Relaxed crystal structures

Ti6Co16Si7 (Fm-3m), relaxed in r2SCAN:
{"group": "Fm-3m", "cell": {"a": 11.077}, "sites": [["Ti", "24e", 0.2939, 0, 0], ["Co", "32f", 0.1188, 0.1188, 0.1188], ["Co", "32f", 0.3292, 0.3292, 0.3292], ["Si", "4a", 0, 0, 0], ["Si", "24d", 0, 0.25, 0.25]]}

Sc6Co16Si7 (Fm-3m), relaxed in r2SCAN:
{"group": "Fm-3m", "cell": {"a": 11.363}, "sites": [["Sc", "24e", 0.2838, 0, 0], ["Co", "32f", 0.1205, 0.1205, 0.1205], ["Co", "32f", 0.3266, 0.3266, 0.3266], ["Si", "4a", 0, 0, 0], ["Si", "24d", 0, 0.25, 0.25]]}

Ti6Co16Si7 (R-3m), relaxed in r2SCAN:
{"group": "R-3m", "cell": {"a": 4.021, "c": 71.605}, "sites": [["Si", "3a", 0, 0, 0], ["Co", "6c", 0, 0, 0.3448], ["Ti", "6c", 0, 0, 0.6898], ["Co", "6c", 0, 0, 0.0347], ["Si", "6c", 0, 0, 0.3795], ["Co", "6c", 0, 0, 0.7244], ["Ti", "6c", 0, 0, 0.0693], ["Co", "6c", 0, 0, 0.4142], ["Si", "6c", 0, 0, 0.7591], ["Co", "6c", 0, 0, 0.1038], ["Ti", "6c", 0, 0, 0.4489], ["Co", "6c", 0, 0, 0.7938], ["Si", "6c", 0, 0, 0.138], ["Co", "6c", 0, 0, 0.483], ["Co", "6c", 0, 0, 0.8287]]}

Zr6Co16Si7 (Fm-3m), relaxed in r2SCAN:
{"group": "Fm-3m", "cell": {"a": 11.376}, "sites": [["Zr", "24e", 0.291, 0, 0], ["Co", "32f", 0.12, 0.12, 0.12], ["Co", "32f", 0.3265, 0.3265, 0.3265], ["Si", "4a", 0, 0, 0], ["Si", "24d", 0, 0.25, 0.25]]}
